Relaxed structures from a DFT study of Ti(C2H4)Cl3 adsorbed on Al-terminated Al3Ti(110)

They can include metastable forms and reference structures, such as a clean host or a free molecule. Learned potentials proposed many of the starting structures, and made any amorphous part.

A slab (Al66C2Cl3H4Ti19), relaxed in rev-vdW-DF2 with the first 48 atoms held:
94
Lattice="10.842 0 0 -2.7105 12.9145 0 0 0 25" pbc="T T F"
Al 1.355 2.152 6
Al 4.066 2.152 6
Al 6.776 2.152 6
Al 9.487 2.152 6
Al -1.355 6.457 6
Al 1.355 6.457 6
Al 4.066 6.457 6
Al 6.776 6.457 6
Al -1.355 10.762 6
Al 1.355 10.762 6
Al 4.066 10.762 6
Al 6.776 10.762 6
Al 0 0 7.355
Ti 2.711 0 7.355
Al 5.421 0 7.355
Ti 8.132 0 7.355
Ti 0 4.305 7.355
Al 2.71 4.305 7.355
Ti 5.421 4.305 7.355
Al 8.132 4.305 7.355
Al 0 8.61 7.355
Ti 2.711 8.61 7.355
Al 5.421 8.61 7.355
Ti 8.131 8.61 7.355
Al 1.355 2.152 8.71
Al 4.066 2.152 8.71
Al 6.776 2.152 8.71
Al 9.487 2.152 8.71
Al -1.355 6.457 8.71
Al 1.355 6.457 8.71
Al 4.066 6.457 8.71
Al 6.776 6.457 8.71
Al -1.355 10.762 8.71
Al 1.355 10.762 8.71
Al 4.066 10.762 8.71
Al 6.776 10.762 8.71
Ti 0 0 10.066
Al 2.711 0 10.066
Ti 5.421 0 10.066
Al 8.132 0 10.066
Al 0 4.305 10.066
Ti 2.71 4.305 10.066
Al 5.421 4.305 10.066
Ti 8.132 4.305 10.066
Ti 0 8.61 10.066
Al 2.711 8.61 10.066
Ti 5.421 8.61 10.066
Al 8.131 8.61 10.066
Al 6.776 2.148 11.388
Al 4.064 2.159 11.384
Al 9.487 2.156 11.357
Al 4.055 6.447 11.388
Al 1.344 6.461 11.361
Al 6.77 6.454 11.421
Al 9.484 6.463 11.38
Al -1.354 10.766 11.41
Al 1.357 10.767 11.409
Al 4.072 10.757 11.414
Al 6.778 10.755 11.41
Al 1.357 2.155 11.46
Ti -0.021 4.317 12.74
Ti 2.726 0.004 12.757
Ti 8.147 0.011 12.767
Ti 5.41 4.295 12.816
Ti 2.704 8.585 12.781
Ti 8.132 8.586 12.79
Al 2.677 4.286 12.87
Al 8.13 4.312 12.919
Al 0.027 0 12.993
Al 5.432 0.011 12.982
Al -0.004 8.636 12.956
Al 5.424 8.563 13.034
Al 9.522 2.157 13.975
Al 1.304 6.447 13.989
Al -1.342 6.459 14.013
Al 6.84 2.13 14.097
Al 4.068 2.156 14.092
Al 4.011 6.448 14.092
Al -1.349 10.765 14.069
Al 1.365 10.763 14.065
Al 4.076 10.759 14.071
Al 6.776 10.755 14.062
Al 6.791 6.41 14.183
Al 1.327 2.178 14.25
Ti 5.234 4.149 15.551
C 2.139 2.562 16.095
C 3.667 2.483 16.154
H 1.79 3.582 16.318
Cl 3.607 5.756 16.343
H 4.001 1.457 16.402
Cl 6.792 2.49 16.415
Cl 6.864 5.813 16.443
H 1.674 1.873 16.822
H 4.074 3.079 17.014

A slab (Al66C2Cl3H4Ti19), relaxed in rev-vdW-DF2 with the first 48 atoms held:
94
Lattice="10.842 0 0 -2.7105 12.9145 0 0 0 25" pbc="T T F"
Al 1.355 2.152 6
Al 4.066 2.152 6
Al 6.776 2.152 6
Al 9.487 2.152 6
Al -1.355 6.457 6
Al 1.355 6.457 6
Al 4.066 6.457 6
Al 6.776 6.457 6
Al -1.355 10.762 6
Al 1.355 10.762 6
Al 4.066 10.762 6
Al 6.776 10.762 6
Al 0 0 7.355
Ti 2.711 0 7.355
Al 5.421 0 7.355
Ti 8.132 0 7.355
Ti 0 4.305 7.355
Al 2.71 4.305 7.355
Ti 5.421 4.305 7.355
Al 8.132 4.305 7.355
Al 0 8.61 7.355
Ti 2.711 8.61 7.355
Al 5.421 8.61 7.355
Ti 8.131 8.61 7.355
Al 1.355 2.152 8.71
Al 4.066 2.152 8.71
Al 6.776 2.152 8.71
Al 9.487 2.152 8.71
Al -1.355 6.457 8.71
Al 1.355 6.457 8.71
Al 4.066 6.457 8.71
Al 6.776 6.457 8.71
Al -1.355 10.762 8.71
Al 1.355 10.762 8.71
Al 4.066 10.762 8.71
Al 6.776 10.762 8.71
Ti 0 0 10.066
Al 2.711 0 10.066
Ti 5.421 0 10.066
Al 8.132 0 10.066
Al 0 4.305 10.066
Ti 2.71 4.305 10.066
Al 5.421 4.305 10.066
Ti 8.132 4.305 10.066
Ti 0 8.61 10.066
Al 2.711 8.61 10.066
Ti 5.421 8.61 10.066
Al 8.131 8.61 10.066
Al 1.352 2.145 11.413
Al 4.065 2.153 11.412
Al 6.776 2.161 11.411
Al 9.485 2.155 11.413
Al -1.356 6.469 11.395
Al 1.356 6.46 11.363
Al 4.062 6.452 11.37
Al 6.77 10.747 11.395
Al -1.356 10.759 11.421
Al 1.357 10.766 11.382
Al 4.062 10.76 11.361
Al 6.781 6.466 11.45
Ti 0.003 4.325 12.77
Ti 5.416 4.333 12.787
Ti 2.713 8.611 12.755
Ti 8.13 8.605 12.791
Ti 0.004 12.892 12.791
Ti 5.416 12.903 12.771
Al 2.709 4.266 12.946
Al 0.003 8.625 12.918
Al 5.414 8.597 12.929
Al 5.42 0.039 12.956
Al 8.127 4.364 13.015
Al 8.136 12.87 13.041
Al 4.036 6.442 13.992
Al 1.392 6.451 13.988
Al 1.378 10.775 14.019
Al 4.029 10.774 13.988
Al 1.349 2.149 14.07
Al 4.065 2.154 14.075
Al 6.781 2.166 14.067
Al 9.488 2.159 14.065
Al -1.323 6.472 14.108
Al 6.756 10.748 14.106
Al -1.326 10.717 14.201
Al 6.744 6.494 14.268
Ti 7.972 8.428 15.754
Cl 6.299 10.196 16.299
H 5.508 6.639 16.427
Cl -1.034 6.852 16.366
C 6.605 6.642 16.498
Cl -1.234 10.176 16.483
H 6.985 5.612 16.582
C 7.108 7.578 17.515
H 6.364 8.203 18.01
H 7.882 7.211 18.193

A slab (Al66C2Cl3H4Ti19), relaxed in rev-vdW-DF2 with the first 48 atoms held:
94
Lattice="10.842 0 0 -2.7105 12.9145 0 0 0 25" pbc="T T F"
Al 1.355 2.152 6
Al 4.066 2.152 6
Al 6.776 2.152 6
Al 9.487 2.152 6
Al -1.355 6.457 6
Al 1.355 6.457 6
Al 4.066 6.457 6
Al 6.776 6.457 6
Al -1.355 10.762 6
Al 1.355 10.762 6
Al 4.066 10.762 6
Al 6.776 10.762 6
Al 0 0 7.355
Ti 2.711 0 7.355
Al 5.421 0 7.355
Ti 8.132 0 7.355
Ti 0 4.305 7.355
Al 2.71 4.305 7.355
Ti 5.421 4.305 7.355
Al 8.132 4.305 7.355
Al 0 8.61 7.355
Ti 2.711 8.61 7.355
Al 5.421 8.61 7.355
Ti 8.131 8.61 7.355
Al 1.355 2.152 8.71
Al 4.066 2.152 8.71
Al 6.776 2.152 8.71
Al 9.487 2.152 8.71
Al -1.355 6.457 8.71
Al 1.355 6.457 8.71
Al 4.066 6.457 8.71
Al 6.776 6.457 8.71
Al -1.355 10.762 8.71
Al 1.355 10.762 8.71
Al 4.066 10.762 8.71
Al 6.776 10.762 8.71
Ti 0 0 10.066
Al 2.711 0 10.066
Ti 5.421 0 10.066
Al 8.132 0 10.066
Al 0 4.305 10.066
Ti 2.71 4.305 10.066
Al 5.421 4.305 10.066
Ti 8.132 4.305 10.066
Ti 0 8.61 10.066
Al 2.711 8.61 10.066
Ti 5.421 8.61 10.066
Al 8.131 8.61 10.066
Al 6.782 2.149 11.421
Al 9.497 2.143 11.388
Al 1.366 2.155 11.362
Al 4.069 2.159 11.379
Al 1.353 6.456 11.409
Al 4.063 6.46 11.413
Al 6.775 6.457 11.413
Al 9.482 6.454 11.411
Al 1.356 10.765 11.36
Al 4.066 10.758 11.389
Al 6.778 10.769 11.383
Al -1.356 10.766 11.458
Ti 2.732 0.013 12.739
Ti 0.007 4.275 12.78
Ti 5.42 4.287 12.79
Ti 2.696 8.626 12.769
Ti 8.117 8.609 12.753
Ti 5.433 12.904 12.816
Al 5.423 0.005 12.92
Al -2.676 12.896 12.87
Al 2.715 4.331 12.958
Al 8.128 4.257 13.035
Al -0.029 8.611 12.993
Al 5.412 8.619 12.982
Al 1.408 2.142 13.99
Al 4.054 2.155 14.012
Al 1.322 10.769 13.976
Al 9.542 2.143 14.094
Al 1.349 6.454 14.063
Al 4.061 6.458 14.072
Al 6.774 6.454 14.067
Al 9.476 6.456 14.065
Al 4.003 10.74 14.099
Al 6.775 10.762 14.09
Al 6.761 2.103 14.183
Al -1.326 10.784 14.251
Ti 5.612 12.756 15.551
C -2.136 11.175 16.095
C 7.179 11.091 16.154
Cl 9.945 1.45 16.343
H -1.789 12.197 16.312
Cl 6.689 1.506 16.442
H 6.848 10.064 16.401
Cl 4.055 11.096 16.418
H -1.667 10.492 16.825
H 6.769 11.685 17.013

A slab (Al66C2Cl3H4Ti19), relaxed in rev-vdW-DF2 with the first 48 atoms held:
94
Lattice="10.842 0 0 -2.7105 12.9145 0 0 0 25" pbc="T T F"
Al 1.355 2.152 6
Al 4.066 2.152 6
Al 6.776 2.152 6
Al 9.487 2.152 6
Al -1.355 6.457 6
Al 1.355 6.457 6
Al 4.066 6.457 6
Al 6.776 6.457 6
Al -1.355 10.762 6
Al 1.355 10.762 6
Al 4.066 10.762 6
Al 6.776 10.762 6
Al 0 0 7.355
Ti 2.711 0 7.355
Al 5.421 0 7.355
Ti 8.132 0 7.355
Ti 0 4.305 7.355
Al 2.71 4.305 7.355
Ti 5.421 4.305 7.355
Al 8.132 4.305 7.355
Al 0 8.61 7.355
Ti 2.711 8.61 7.355
Al 5.421 8.61 7.355
Ti 8.131 8.61 7.355
Al 1.355 2.152 8.71
Al 4.066 2.152 8.71
Al 6.776 2.152 8.71
Al 9.487 2.152 8.71
Al -1.355 6.457 8.71
Al 1.355 6.457 8.71
Al 4.066 6.457 8.71
Al 6.776 6.457 8.71
Al -1.355 10.762 8.71
Al 1.355 10.762 8.71
Al 4.066 10.762 8.71
Al 6.776 10.762 8.71
Ti 0 0 10.066
Al 2.711 0 10.066
Ti 5.421 0 10.066
Al 8.132 0 10.066
Al 0 4.305 10.066
Ti 2.71 4.305 10.066
Al 5.421 4.305 10.066
Ti 8.132 4.305 10.066
Ti 0 8.61 10.066
Al 2.711 8.61 10.066
Ti 5.421 8.61 10.066
Al 8.131 8.61 10.066
Al 1.363 2.147 11.361
Al 6.767 2.141 11.386
Al 9.494 2.145 11.401
Al 1.369 6.448 11.373
Al -1.342 6.471 11.433
Al 4.065 6.463 11.351
Al 6.773 6.47 11.394
Al -1.361 10.758 11.415
Al 1.35 10.763 11.414
Al 4.062 10.766 11.407
Al 6.772 10.76 11.41
Al 4.072 2.159 11.467
Ti 0.021 4.296 12.745
Ti 5.435 4.34 12.714
Ti 8.127 0.003 12.751
Ti 2.702 8.616 12.775
Ti 8.125 8.601 12.778
Ti -0.016 12.913 12.766
Al 2.735 4.263 12.939
Al 8.15 4.327 12.864
Al 5.412 0.047 12.959
Al -0.012 8.617 13.011
Al 5.413 8.629 12.981
Al 8.123 12.893 12.97
Al 1.359 2.141 13.982
Al 1.357 6.451 13.995
Al 4.03 6.457 13.964
Al 9.508 2.129 14.121
Al 6.813 2.176 14.09
Al 6.767 6.478 14.104
Al -1.361 10.754 14.074
Al 1.345 10.79 14.07
Al 4.052 10.79 14.062
Al 6.768 10.768 14.069
Al 4.026 2.101 14.241
Al 9.475 6.437 14.205
Ti 7.917 4.146 15.55
C 4.839 2.516 16.076
C 6.368 2.487 16.169
H 4.462 3.534 16.27
H 6.73 1.471 16.413
Cl 6.301 5.767 16.372
Cl 9.483 2.51 16.462
Cl 9.555 5.842 16.46
H 4.38 1.835 16.814
H 6.728 3.087 17.045
